Relaxed surfaces of La2Sr2Mg2TaSbO12 (P21)

Miller indices refer to the conventional cell with roughly a = 11.2 Å, b = 5.7 Å, c = 9.8 Å, beta = 125.2°. A slab's termination, or an adsorbate's site, needn't be the most stable one. Unless it was free, the lattice is the bulk crystal's, which may come from another functional.

A (001) slab (8 La, 8 Mg, 48 O, 4 Sb, 8 Sr and 4 Ta atoms), relaxed in r2SCAN with the first 36 atoms held:
80
Lattice="5.6438 0 0 0 11.2639 0 0 0 29.8907" pbc="T T F"
O 2.892 0.996 11.826
O 2.909 6.638 11.847
La 5.477 1.437 11.89
La 2.649 4.229 11.887
O 0.087 4.626 11.9
La 5.471 7.035 11.859
La 2.655 9.827 11.857
O 0.07 10.267 11.921
O 1.211 2.686 13.505
O 4.105 3.004 13.492
O 1.204 8.315 13.504
O 4.098 8.646 13.504
Mg 2.802 1.408 13.876
Ta 5.638 4.235 13.919
Mg 2.817 7.033 13.9
Sb 5.636 9.861 13.882
O 4.436 0.153 14.07
O 1.572 5.395 14.075
O 4.443 5.769 14.067
O 1.565 11.034 14.087
Sr 0.125 1.341 15.847
O 5.572 3.855 15.813
O 5.563 9.495 15.804
O 2.75 1.774 15.918
Sr 2.947 4.287 15.884
Sr 0.128 7.008 15.873
O 2.741 7.398 15.927
Sr 2.95 9.885 15.858
O 4.387 5.859 17.644
O 4.394 0.234 17.656
O 1.614 5.476 17.661
O 1.622 11.123 17.664
Ta 2.816 1.394 17.812
Sb 2.814 7.032 17.849
Mg 5.639 9.859 17.831
Mg 5.624 4.221 17.855
O 5.481 3.905 7.776
O 5.484 9.56 7.78
O 2.767 1.653 7.908
O 2.75 7.34 7.909
Sr 0.129 1.536 7.989
Sr 3.086 4.143 7.984
Sr 0.111 7.219 7.967
Sr 3.086 9.853 7.982
O 4.473 0.304 9.711
O 1.735 5.398 9.703
O 4.479 5.946 9.691
O 1.719 11.02 9.713
Mg 0.034 4.256 9.764
Ta 2.827 7.002 9.811
Mg 0.014 9.883 9.785
Sb 2.827 1.374 9.859
O 1.235 2.544 10.178
O 3.974 2.989 10.201
O 1.234 8.182 10.185
O 3.983 8.617 10.189
O 1.27 2.614 18.232
O 4.023 2.938 18.242
O 4.018 8.582 18.247
O 1.27 8.249 18.26
O 2.874 1.02 19.835
La 5.52 1.481 19.846
O 5.63 4.54 19.836
O 2.863 6.63 19.805
La 2.724 4.216 19.913
La 5.543 7.031 19.95
La 2.734 9.835 19.95
O 5.597 10.255 19.852
O 1.307 2.834 21.533
O 4.231 2.825 21.524
O 1.313 8.467 21.472
O 4.229 8.459 21.491
Ta 5.584 9.948 21.706
Mg 2.765 1.335 21.827
Sb 5.584 4.254 21.756
Mg 2.759 7.013 21.789
O 4.168 5.536 21.915
O 1.311 5.594 21.911
O 1.338 11.188 21.974
O 4.189 11.172 22.006

A (20-1) slab (8 La, 8 Mg, 48 O, 4 Sb, 8 Sr and 4 Ta atoms), relaxed in r2SCAN:
80
Lattice="5.6438 0 0 0 15.9681 0 0 0 26.6276" pbc="T T F"
O 4.497 1.964 8.076
O 4.782 6.069 8.119
O 4.568 9.957 8.127
O 4.729 14.028 8.151
O 2.507 8.095 8.593
O 2.481 0.075 8.692
La 0.029 7.883 8.869
Sr 0.022 4.005 8.967
Sr 0.069 12.012 8.984
La 5.556 15.838 8.964
O 2.703 3.919 9.141
Mg 3.042 6.036 9.069
O 2.668 11.847 9.099
Mg 2.985 13.983 9.117
Sb 2.91 1.942 9.153
Ta 2.975 9.915 9.16
O 1.223 1.876 10.17
O 1.267 9.757 10.26
O 1.224 14.147 10.333
O 1.249 6.266 10.366
O 3.945 9.645 10.732
O 3.932 1.655 10.773
O 4.02 6.37 10.785
O 4.037 14.348 10.801
O 5.475 4.064 11.505
O 5.471 12.016 11.535
Sr 2.853 4.014 11.84
Mg 5.63 2.053 11.879
Sb 5.609 5.969 11.892
La 2.59 7.96 11.94
Mg 5.632 10.004 11.88
Sr 2.864 11.95 11.902
Ta 5.631 13.897 11.91
La 2.625 15.928 11.973
O 0.142 15.941 12.237
O 0.078 7.945 12.276
O 1.658 2.174 13.123
O 1.541 5.774 13.077
O 1.612 10.161 13.145
O 1.586 13.764 13.058
O 4.434 5.812 13.482
O 4.48 13.798 13.504
O 4.407 2.209 13.57
O 4.363 10.199 13.55
O 2.964 0.031 14.391
O 2.9 8.027 14.352
La 5.446 0.044 14.655
Ta 2.809 2.075 14.718
Sr 0.042 4.022 14.726
Mg 2.81 5.968 14.747
La 5.412 8.013 14.687
Sb 2.787 10.003 14.735
Mg 2.808 13.919 14.748
Sr 0.031 11.958 14.788
O 2.649 3.956 15.092
O 2.654 11.909 15.122
O 1.215 1.625 15.827
O 1.198 9.603 15.843
O 1.123 6.327 15.896
O 1.111 14.318 15.854
O 4.045 1.826 16.294
O 4.071 9.706 16.262
O 4.089 6.215 16.367
O 4.045 14.097 16.458
Mg 0.163 1.99 17.51
O 5.49 4.125 17.528
Ta 0.153 6.058 17.467
O 5.525 12.053 17.487
Sb 0.088 14.03 17.475
Sr 2.891 3.96 17.643
Mg 0.221 9.936 17.559
La 2.734 0.134 17.664
Sr 2.844 11.968 17.66
La 2.851 8.089 17.759
O 5.303 15.898 17.936
O 5.329 7.878 18.034
O 1.908 1.945 18.477
O 1.746 6.016 18.5
O 1.96 9.903 18.509
O 1.675 14.009 18.552

A (10-1) slab (8 La, 8 Mg, 48 O, 4 Sb, 8 Sr and 4 Ta atoms), relaxed in r2SCAN:
80
Lattice="5.6438 0 0 0 9.7688 0 0 0 34.0073" pbc="T T F"
Mg 2.97 5.864 8.323
O 2.567 7.659 8.55
O 0.178 2.694 8.722
O 4.736 5.428 8.758
Sr 0.001 7.857 8.923
La 2.511 2.266 9.142
O 4.077 0.265 9.16
O 1.836 4.718 9.243
O 1.29 0.2 9.395
Ta 0.005 4.159 9.921
Sb 2.786 8.908 10.095
O 4.077 3.207 10.787
O 4.275 7.93 10.927
La 5.437 0.939 11.187
O 1.217 2.893 11.16
O 1.552 7.879 11.214
Sr 2.86 5.686 11.397
O 0.044 5.416 11.461
O 2.908 0.555 11.565
Mg 2.779 2.449 12.441
Mg 5.602 7.285 12.351
O 0.039 9.229 13.211
O 2.741 4.274 13.365
O 4.452 1.914 13.51
Sr 0.108 4.045 13.526
La 2.631 8.922 13.547
O 4.026 6.844 13.646
O 1.575 1.643 13.877
O 1.289 6.685 13.899
Sb 5.619 0.829 14.68
Ta 2.809 5.648 14.738
O 4.062 9.604 15.444
O 4.408 4.867 15.552
O 1.174 9.382 15.737
Sr 2.944 2.459 15.821
La 5.459 7.319 15.816
O 1.628 4.653 15.91
O 5.546 2.179 16.105
O 2.898 7.084 16.167
Mg 5.627 4.048 16.989
Mg 2.805 8.999 17.019
O 0.076 5.963 17.84
O 2.724 1.1 17.902
O 4.45 8.394 18.097
Sr 0.122 0.819 18.186
La 2.637 5.728 18.191
O 3.996 3.665 18.27
O 1.586 8.18 18.456
O 1.24 3.444 18.564
Sb 2.797 2.45 19.327
Ta 5.63 7.399 19.269
O 4.397 1.635 20.13
O 4.111 6.362 20.108
O 1.204 6.203 20.361
O 1.63 1.364 20.497
La 5.452 4.125 20.461
Sr 2.93 9.002 20.481
O 5.563 8.773 20.643
O 2.861 3.818 20.796
Mg 5.601 0.829 21.566
Mg 2.78 5.762 21.656
O 0.086 2.724 22.442
O 2.866 7.632 22.546
Sr 0.039 7.361 22.61
O 4.039 0.386 22.847
La 2.615 2.339 22.82
O 4.374 5.168 22.793
O 1.453 5.117 23.081
O 1.255 0.072 23.22
Sb 5.608 4.139 23.912
Ta 2.827 8.888 24.087
O 4.112 3.079 24.612
O 1.255 3.013 24.847
O 4.658 8.329 24.764
La 5.333 1.013 24.865
Sr 2.823 5.19 25.084
O 1.914 7.619 25.249
O 3 0.584 25.285
O 5.389 5.388 25.457
Mg 0.148 7.183 25.684

A (010) slab (8 La, 8 Mg, 48 O, 4 Sb, 8 Sr and 4 Ta atoms), relaxed in r2SCAN with the first 32 atoms held:
80
Lattice="9.7688 0 0 3.2785 9.206 0 0 0 26.6453" pbc="T T F"
La 8.927 1.165 11.732
La 5.727 5.758 11.726
O 4.328 0.881 11.827
O 10.854 5.495 11.817
Mg 2.448 0.003 11.879
Ta 5.657 2.282 11.892
Mg 8.987 4.625 11.894
Sb 12.214 6.902 11.89
Sr 2.462 3.423 12.026
O 7.082 3.766 11.986
Sr 9.027 8.013 12.024
O 3.814 8.364 11.969
O 6.887 1.255 13.109
O 3.645 5.857 13.102
O 9.593 3.079 13.175
O 6.332 7.683 13.182
O 1.883 1.141 13.513
O 4.861 3.141 13.471
O 8.396 5.755 13.52
O 11.371 7.743 13.464
La 7.321 3.448 14.548
O 2.193 3.711 14.639
La 4.12 8.041 14.554
O 8.719 8.325 14.649
Sb 0.833 2.304 14.712
Mg 4.06 4.581 14.716
Ta 7.39 6.924 14.714
Mg 10.599 9.203 14.701
O 9.233 0.842 14.79
Sr 4.021 1.193 14.846
O 5.966 5.44 14.808
Sr 10.585 5.783 14.848
O 1.805 0.985 7.999
O 8.33 5.519 8.035
O 5.203 3.034 8.071
O 11.766 7.678 8.073
La 7.137 3.457 8.812
O 2.226 3.695 8.923
La 3.916 8.118 8.879
O 8.739 8.265 8.861
Sr 4.081 1.149 9.119
O 9.064 1.099 9.065
Sb 0.928 2.259 9.127
Mg 4.138 4.411 9.085
O 5.859 5.639 9.101
Sr 10.668 5.783 9.108
Ta 7.511 6.807 9.142
Mg 10.639 9.021 9.063
O 9.489 3.488 10.092
O 6.235 8.05 10.097
O 6.635 1.483 10.303
O 3.408 6.107 10.307
O 1.592 1.473 10.747
O 8.178 6.095 10.716
O 4.66 3.525 10.767
O 11.173 8.137 10.756
O 9.381 3.43 15.804
O 3.315 6.154 15.823
O 6.154 8.031 15.814
O 6.565 1.527 15.854
O 1.675 1.459 16.312
O 8.172 6.053 16.308
O 4.626 3.497 16.482
O 11.127 8.112 16.502
Ta 5.808 2.188 17.433
La 9.035 1.259 17.533
Mg 9.036 4.451 17.51
La 5.758 5.822 17.478
Sb 2.528 6.848 17.452
Mg 5.82 9.036 17.509
O 4.21 1.076 17.599
O 10.712 5.687 17.565
O 3.809 8.35 17.647
O 7.046 3.714 17.69
Sr 2.384 3.476 17.751
Sr 8.893 8.041 17.84
O 6.812 1.011 18.532
O 9.923 2.953 18.49
O 6.662 7.511 18.479
O 3.537 5.656 18.556

A (211) slab (16 La, 16 Mg, 96 O, 8 Sb, 16 Sr and 8 Ta atoms), relaxed in r2SCAN with the first 64 atoms held:
160
Lattice="11.285 0 0 -0.0205 15.9463 0 0 0 27.1327" pbc="T T F"
O 4.832 6.922 11.732
O 4.826 14.892 11.726
La 2.18 14.849 12.045
Mg 10.581 0.98 12.14
La 2.188 2.868 12.056
Ta 10.544 4.983 12.111
La 2.198 6.847 12.08
Mg 4.937 8.952 12.15
Mg 10.543 8.959 12.133
La 2.18 10.821 12.097
Sb 10.558 12.951 12.138
Mg 4.96 0.994 12.171
Ta 4.96 4.967 12.192
O 10.224 6.919 12.208
Sr 7.703 7.107 12.171
Sr 7.657 11.028 12.228
O 10.988 11.005 12.246
Sb 4.928 12.943 12.162
O 10.212 14.893 12.193
Sr 7.693 15.058 12.208
Sr 7.67 3.029 12.263
O 10.999 3.03 12.263
O 4.896 3.038 12.469
O 4.884 10.995 12.475
O 3.234 0.759 13.339
O 6.523 5.191 13.307
O 3.216 8.744 13.328
O 6.507 13.152 13.301
O 9 1.248 13.448
O 0.836 5.328 13.388
O 0.825 13.296 13.36
O 8.98 9.215 13.461
O 6.25 0.684 13.747
O 3.702 5.263 13.672
O 6.225 8.658 13.75
O 3.7 13.226 13.681
O 0.496 0.754 13.839
O 9.455 4.75 13.787
O 0.467 8.746 13.828
O 9.448 12.716 13.785
O 2.024 2.937 14.547
O 2.01 10.914 14.553
La 10.663 2.894 14.865
La 10.65 6.859 14.876
Ta 7.722 8.975 14.931
La 10.661 10.839 14.901
La 10.642 14.813 14.918
Sb 2.126 0.988 14.983
Sb 7.756 0.996 14.959
O 7.41 2.938 15.013
Sr 4.891 3.103 15.029
Mg 2.137 4.985 14.991
Mg 7.759 4.971 14.96
Ta 2.138 8.959 15.012
O 7.401 10.911 15.029
Sr 4.881 11.099 14.992
Mg 2.114 12.943 14.97
Mg 7.721 12.95 14.954
Sr 4.834 15.019 15.048
Sr 4.847 7.02 15.083
O 8.176 7.021 15.083
O 8.166 14.996 15.066
O 2.074 7.029 15.289
O 2.061 14.986 15.295
O 3.423 1.007 8.006
O 0.367 8.862 8.247
O 6.159 0.73 8.257
O 0.353 0.879 8.27
O 9.53 4.995 8.302
O 5.907 8.976 8.277
O 4.001 12.927 8.328
O 4.024 4.89 8.363
O 7.778 10.986 8.902
La 4.793 2.854 9.014
O 7.581 2.853 9.097
La 4.628 15.07 9.068
Ta 1.952 1.048 9.19
Sr 10.518 3.103 9.167
Sr 10.348 6.885 9.23
O 1.93 10.919 9.249
La 4.835 11.066 9.189
La 4.95 6.748 9.285
O 2.397 7.043 9.33
Sb 1.898 8.936 9.346
O 1.853 2.993 9.393
Mg 7.921 4.849 9.358
Mg 2.242 4.953 9.372
O 7.582 7.085 9.424
Sb 7.51 9.063 9.368
Sr 10.563 10.908 9.43
Mg 2.251 12.941 9.377
O 7.975 14.905 9.367
Ta 7.608 0.987 9.464
O 2.272 14.96 9.525
Mg 7.725 12.94 9.582
Sr 10.541 15.13 9.576
O 9.259 9.081 10.294
O 3.629 9.212 10.303
O 9.368 1.139 10.373
O 6.021 4.813 10.452
O 6.058 12.673 10.527
O 0.471 13.075 10.519
O 3.679 1.348 10.586
O 0.5 5.229 10.588
O 9.094 12.607 10.885
O 1.014 0.789 11.023
O 6.607 1.044 11.005
O 0.972 8.847 11.043
O 6.527 9.26 10.986
O 8.966 4.731 11.064
O 3.248 4.837 11.085
O 3.293 12.664 11.051
O 3.762 9.15 16.008
O 9.394 9.172 16.04
O 0.374 12.82 16.048
O 9.369 1.347 16.079
O 0.449 4.741 16.075
O 6.124 5.073 16.089
O 3.675 1.231 16.154
O 6.106 13.286 16.151
O 0.925 9.149 16.539
O 6.663 0.81 16.63
O 0.954 1.285 16.595
O 6.593 8.727 16.612
O 8.959 12.719 16.567
O 3.462 4.758 16.743
O 3.349 12.772 16.73
O 9.018 4.824 16.862
O 10.602 14.925 17.446
Mg 4.979 0.941 17.566
O 10.522 6.901 17.585
Mg 10.466 0.993 17.69
Sb 5.189 4.914 17.748
Sb 10.785 4.951 17.75
Mg 10.433 8.973 17.693
Ta 5.115 13.028 17.679
Sr 2.062 14.762 17.689
Sr 2.123 3.093 17.809
La 7.819 7.066 17.751
Mg 4.791 9.097 17.759
O 5.303 11.093 17.751
La 7.91 2.787 17.853
O 4.891 6.822 17.916
O 10.629 10.929 17.88
Ta 10.704 12.853 17.9
La 8.085 14.774 17.931
O 4.539 14.974 17.916
O 5.044 2.924 18.025
Sr 2.289 7.133 17.96
Sr 2.095 10.893 17.994
La 7.961 11.023 17.975
O 10.56 3.041 18.104
O 8.724 0.928 18.736
O 8.644 8.921 18.693
O 6.807 4.925 18.801
O 1.049 5.073 18.841
O 3.178 9.055 18.81
O 1.022 13.006 18.846
O 6.526 13.216 18.892
O 9.273 13.052 19.101

A (011) slab (12 La, 12 Mg, 72 O, 6 Sb, 12 Sr and 6 Ta atoms), relaxed in r2SCAN with the first 44 atoms held:
120
Lattice="11.2639 0 0 5.6288 9.7774 0 0 0 29.4585" pbc="T T F"
Mg 1.408 1.624 12.421
Mg 7.033 1.652 12.419
Mg 4.221 6.502 12.429
Mg 9.859 6.491 12.455
O 8.247 7.554 13.272
O 13.888 7.568 13.27
La 9.858 9.689 13.444
La 15.456 9.668 13.467
O 11.416 2.725 13.643
O 3.855 4.804 13.565
O 9.495 4.792 13.562
O 0.996 0.002 13.677
O 6.638 0.029 13.68
O 3.004 2.062 13.707
O 8.646 2.068 13.694
O 5.769 2.727 13.651
Sr 12.605 4.946 13.706
Sr 7.008 4.969 13.693
O 5.476 7.287 13.875
O 11.123 7.293 13.879
Ta 4.235 3.295 14.712
Sb 9.861 3.264 14.731
Sb 7.032 8.132 14.746
Ta 12.658 8.104 14.769
O 8.578 9.141 15.517
O 14.206 9.144 15.524
La 1.437 1.546 15.752
La 7.035 1.518 15.764
O 7.398 6.521 15.796
O 13.038 6.519 15.808
O 10.267 1.708 15.927
O 2.686 3.66 15.944
O 8.315 3.655 15.939
O 5.395 4.334 15.91
O 11.034 4.34 15.898
O 4.626 1.701 15.953
Sr 4.287 6.605 15.989
Sr 9.885 6.585 16.006
O 5.859 8.874 16.149
O 11.498 8.887 16.147
Mg 7.033 4.91 17.028
Mg 12.672 4.882 17.03
Mg 15.485 9.76 17.037
Mg 9.859 9.749 17.063
Mg 9.884 3.225 8.292
Mg 4.212 3.283 8.281
O 3.017 4.648 8.674
O 11.587 3.715 8.845
O 8.649 4.528 8.751
O 9.476 1.526 8.896
O 3.777 1.575 8.886
O 5.899 3.68 8.94
O 6.64 6.456 9.067
O 12.147 6.488 9.114
La 4.329 6.671 9.148
O 5.758 9.138 9.121
O 11.378 9.226 9.099
La 9.876 6.653 9.153
O 8.629 8.589 9.188
O 14.249 8.57 9.192
Sr 1.35 1.459 9.252
Sr 7.059 1.476 9.255
Ta 4.237 0.048 10.021
Sb 7.105 4.829 10.019
Ta 12.742 4.851 9.983
Sb 9.862 0.001 10.096
O 8.469 5.931 11.017
O 14.114 5.949 10.966
O 7.481 3.251 11.123
O 13.076 3.257 11.109
La 12.68 8.035 11.082
La 7.089 8.081 11.089
O 2.68 0.435 11.323
O 8.319 0.438 11.303
O 5.397 1.095 11.278
O 11.02 1.1 11.274
O 5.679 5.434 11.323
O 11.353 5.442 11.338
O 10.242 8.173 11.293
O 15.888 8.193 11.337
Sr 4.28 3.32 11.485
Sr 9.936 3.343 11.511
O 8.272 0.987 17.84
O 2.619 0.951 17.868
La 4.23 3.238 18.129
La 9.825 3.178 18.141
Sr 7.008 8.172 18.148
Sr 12.695 8.173 18.146
O 6.641 3.238 18.235
O 12.268 3.206 18.166
O 9.467 8.006 18.196
O 15.145 7.995 18.194
O 8.66 5.318 18.298
O 14.265 5.311 18.331
O 5.787 6.022 18.32
O 11.445 6.033 18.322
O 11.161 0.67 18.435
O 5.525 0.688 18.451
Sb 1.406 1.563 19.318
Ta 7.032 1.523 19.394
Ta 4.213 6.508 19.497
Sb 9.836 6.542 19.462
O 2.925 2.567 20.044
O 8.542 2.577 20.048
La 7.036 4.592 20.235
La 12.594 4.592 20.237
O 4.774 4.93 20.43
O 7.437 9.727 20.429
O 13.15 9.681 20.415
Sr 4.228 0.385 20.485
Sr 9.935 0.378 20.506
O 10.323 4.979 20.487
O 8.121 6.772 20.528
O 11.462 2.341 20.604
O 13.765 6.702 20.585
O 10.807 7.843 20.637
O 5.891 2.252 20.693
O 5.155 7.784 20.698
Mg 12.596 8.039 21.143
Mg 6.948 8.076 21.147

A (21-3) slab (16 La, 16 Mg, 96 O, 8 Sb, 16 Sr and 8 Ta atoms), relaxed in r2SCAN with the first 64 atoms held:
160
Lattice="11.2819 0 0 0.0268 15.9463 0 0 0 26.691" pbc="T T F"
O 9.076 6.927 11.53
O 9.107 14.898 11.53
Mg 3.518 0.99 11.929
La 6.457 3.102 11.877
Sb 3.533 4.987 11.946
La 6.474 7.067 11.87
Mg 3.552 8.978 11.942
La 6.428 11.095 11.875
Ta 3.517 12.962 11.923
La 6.452 15.069 11.862
Mg 9.196 0.998 11.978
Sr 0.643 2.915 12.04
O 3.966 3.036 12.044
Ta 9.225 4.973 11.982
Sr 0.706 6.836 11.999
O 3.224 6.935 11.992
Mg 9.203 8.977 11.95
Sr 0.622 10.914 12.038
O 3.973 11.007 12.048
Sb 9.211 12.952 11.958
Sr 0.683 14.831 11.999
O 3.243 14.892 11.99
O 9.125 3.037 12.3
O 9.154 11.009 12.301
O 7.551 5.208 13.073
O 7.566 13.189 13.07
O 5.122 0.642 13.227
O 10.85 0.792 13.189
O 2.016 4.704 13.175
O 5.163 8.621 13.229
O 10.857 8.752 13.184
O 2.038 12.667 13.183
O 7.87 0.742 13.542
O 10.409 5.286 13.477
O 7.897 8.709 13.533
O 10.425 13.26 13.462
O 4.679 5.217 13.574
O 4.703 13.171 13.593
O 2.353 1.224 13.657
O 2.376 9.185 13.664
O 6.253 2.937 14.351
O 6.283 10.908 14.352
La 3.651 3.077 14.691
La 3.605 7.105 14.696
Ta 0.693 8.972 14.745
La 3.629 11.079 14.683
Mg 0.721 12.946 14.75
La 3.66 15.058 14.698
Sb 0.71 0.996 14.767
Ta 6.402 0.983 14.803
Sr 9.165 2.845 14.82
O 0.401 2.945 14.814
Mg 0.729 4.988 14.763
Mg 6.38 4.986 14.771
Sb 6.388 8.961 14.779
Sr 9.141 10.841 14.82
O 0.42 10.902 14.812
Mg 6.4 12.954 14.799
Sr 9.081 6.924 14.859
O 1.15 7.016 14.87
Sr 9.129 14.871 14.862
O 1.169 14.992 14.866
O 6.331 7.019 15.122
O 6.328 14.993 15.121
O 2.392 0.953 8.039
O 8.186 1.057 8.09
O 4.501 5.031 8.097
O 10.072 5.072 8.14
O 2.414 8.925 8.074
O 8.147 9.028 8.055
O 10.06 13.007 8.132
O 4.516 13.064 8.11
O 0.562 2.941 8.842
Sr 3.655 11.062 8.843
Sr 3.604 3.051 8.915
O 0.583 10.887 8.86
La 9.332 3.142 8.961
Sr 3.489 6.833 9.036
La 9.334 11.051 9.011
O 6.26 2.898 9.055
Mg 6.123 4.995 9.108
La 9.315 6.96 9.109
O 6.276 10.9 9.057
Mg 6.144 13.018 9.114
Sr 3.483 14.864 9.068
La 9.31 14.884 9.058
Sb 0.909 1.038 9.212
Ta 6.624 1.022 9.19
Mg 0.599 4.964 9.196
O 0.652 7.048 9.226
Ta 0.986 9.015 9.237
Sb 6.574 8.979 9.166
Mg 0.585 12.907 9.174
O 0.651 15.006 9.217
O 6.782 14.975 9.212
O 6.756 7 9.253
O 10.372 1.113 10.06
O 4.846 8.771 10.067
O 10.341 9.078 10.061
O 4.899 0.763 10.161
O 7.982 4.659 10.327
O 2.373 4.813 10.337
O 8.019 12.638 10.344
O 2.386 12.779 10.333
O 7.555 1.2 10.805
O 10.737 4.794 10.797
O 1.891 9.164 10.834
O 10.769 12.758 10.803
O 1.848 1.162 10.858
O 5.242 5.156 10.933
O 7.497 9.174 10.856
O 5.259 13.14 10.938
O 4.673 1.185 15.775
O 2.436 4.767 15.828
O 4.679 9.181 15.771
O 10.418 0.754 15.889
O 8.048 4.813 15.878
O 10.445 8.72 15.899
O 2.379 12.744 15.87
O 8.086 12.803 15.857
O 7.575 1.268 16.327
O 7.593 9.245 16.319
O 1.862 1.187 16.424
O 1.878 9.131 16.453
O 5.12 4.824 16.626
O 10.857 5.114 16.641
O 5.072 12.79 16.572
O 10.823 13.093 16.643
O 3.426 6.925 17.329
O 3.407 14.902 17.355
Ta 8.946 4.949 17.496
Sb 3.366 4.955 17.498
La 0.699 7.098 17.526
Mg 9.361 8.943 17.547
Ta 3.302 12.924 17.474
Sb 9.029 12.932 17.521
Mg 3.764 0.989 17.566
Mg 9.383 1.011 17.564
La 0.674 2.978 17.601
O 9.097 6.909 17.611
Mg 3.774 9.01 17.584
O 9.479 11.013 17.649
O 9.119 14.913 17.615
La 0.711 15.117 17.58
O 9.461 3.062 17.656
Sr 6.351 7.01 17.744
La 0.685 10.868 17.665
Sr 6.387 14.924 17.732
O 3.446 3.035 17.816
Sr 6.276 10.86 17.85
O 3.415 11.028 17.828
Sr 6.223 2.842 17.932
O 11.189 1.01 18.544
O 11.168 8.94 18.538
O 5.378 0.839 18.603
O 1.778 5.088 18.587
O 5.397 8.88 18.602
O 1.728 13.061 18.559
O 7.528 4.871 18.672
O 7.568 12.848 18.718

A (110) slab (12 La, 12 Mg, 72 O, 6 Sb, 12 Sr and 6 Ta atoms), relaxed in r2SCAN with the first 50 atoms held:
120
Lattice="9.7724 0 0 -3.2773 10.7954 0 0 0 29.9219" pbc="T T F"
La -2.462 10.242 12.218
O 3.653 7.49 12.287
O 0.216 1.831 12.371
Sr -0.804 5.023 12.45
O -1.336 7.735 12.476
O 2.264 9.978 12.48
O 3.849 4.656 12.631
O 4.961 2.121 12.675
Ta 5.724 3.887 12.993
Sb 4.045 9.326 12.965
O 6.279 5.805 13.244
O 7.491 3.186 13.345
O 2.842 0.213 13.439
La 2.427 2.862 13.426
O 5.882 8.686 13.449
O 1.534 5.944 13.641
O 7.832 0.271 13.743
Sr 0.773 8.389 13.699
Mg 8.948 1.955 14.162
Mg 7.319 7.345 14.167
La 4.068 6.278 14.641
O 0.41 3.559 14.706
O 3.463 8.697 14.772
Sr 5.722 1.065 14.881
O 5.183 3.828 14.881
O -0.996 6.059 14.894
O 0.613 0.707 15.032
O -1.571 8.978 15.082
Ta 0.771 5.427 15.359
Sb -0.827 10.781 15.383
O 3.032 1.881 15.642
O 0.954 10.053 15.744
O 6.085 7.103 15.843
O 2.646 4.756 15.88
La 5.68 9.699 15.861
O 8.066 2.03 16.033
Sr 7.299 4.428 16.125
O 1.312 7.136 16.162
Mg 4.095 3.423 16.589
Mg 2.4 8.843 16.576
La 0.815 2.397 17.029
O 3.653 10.441 17.098
O 0.216 4.781 17.182
O 5.541 2.133 17.291
Sr -0.804 7.973 17.261
O -1.336 10.686 17.287
O 3.849 7.606 17.442
O 4.961 5.071 17.486
Sb 7.322 1.481 17.776
Ta 5.724 6.838 17.804
O 1.619 10.17 7.849
O 3.881 1.654 8.073
Sb 4.256 6.526 8.064
Ta 5.838 0.968 8.425
O 6.221 2.839 8.527
O 7.538 0.225 8.577
La -0.58 10.602 8.695
O 5.766 5.616 8.814
O -0.156 8.092 8.753
O 1.639 3.189 8.915
Sr 0.703 5.448 9.09
O 4.587 8.132 9.081
Mg 7.189 4.314 9.449
Mg 5.593 9.852 9.449
O 3.139 5.807 9.569
La 3.981 3.35 9.742
O 0.48 0.582 9.832
O -0.95 3.249 10.104
Sr 2.384 8.88 10.077
O 5.328 0.771 10.206
O -1.566 6.003 10.241
O 7.136 8.639 10.233
Ta 0.773 2.449 10.434
Sb -0.828 7.833 10.554
O -0.199 9.741 10.892
O 2.675 1.789 11.023
La 5.763 6.793 11.044
O 6.069 4.149 11.07
O 0.929 7.067 11.053
O 4.809 9.911 11.259
Sr 7.402 1.534 11.373
O 1.346 4.165 11.386
Mg 4.108 0.485 11.836
Mg 2.386 5.876 11.803
O 6.29 8.76 18.055
O 9.138 0.814 18.239
La 2.418 5.776 18.218
O 7.492 6.176 18.219
O 2.856 3.262 18.275
Sr 4.043 0.545 18.459
O 1.6 8.951 18.561
O 7.809 3.18 18.653
Mg -0.828 4.901 18.928
Mg -2.452 10.299 18.953
La 4.143 9.265 19.402
O 6.667 0.737 19.538
O 0.516 6.565 19.483
O 1.826 1.146 19.666
O 0.626 3.666 19.664
O 5.126 6.891 19.696
O -0.94 9.085 19.742
Sb 2.415 2.953 20.211
Ta 0.861 8.445 20.346
Sr 6.054 4.065 20.462
O 2.861 4.874 20.644
La 8.954 1.821 20.67
O 4.188 2.299 20.652
O 6.214 10.227 20.738
O 2.702 7.836 20.83
O -1.449 5.011 20.879
Sr 7.379 7.329 20.885
O 1.18 10.22 21.126
Mg 5.575 1.042 21.189
Mg 3.944 6.411 21.21
La 0.542 5.329 21.629
Sr 2.135 0.009 21.727
O 7.035 2.145 21.793
O 1.435 2.567 21.909
O -0.039 7.61 21.886
O 5.62 6.018 22.001
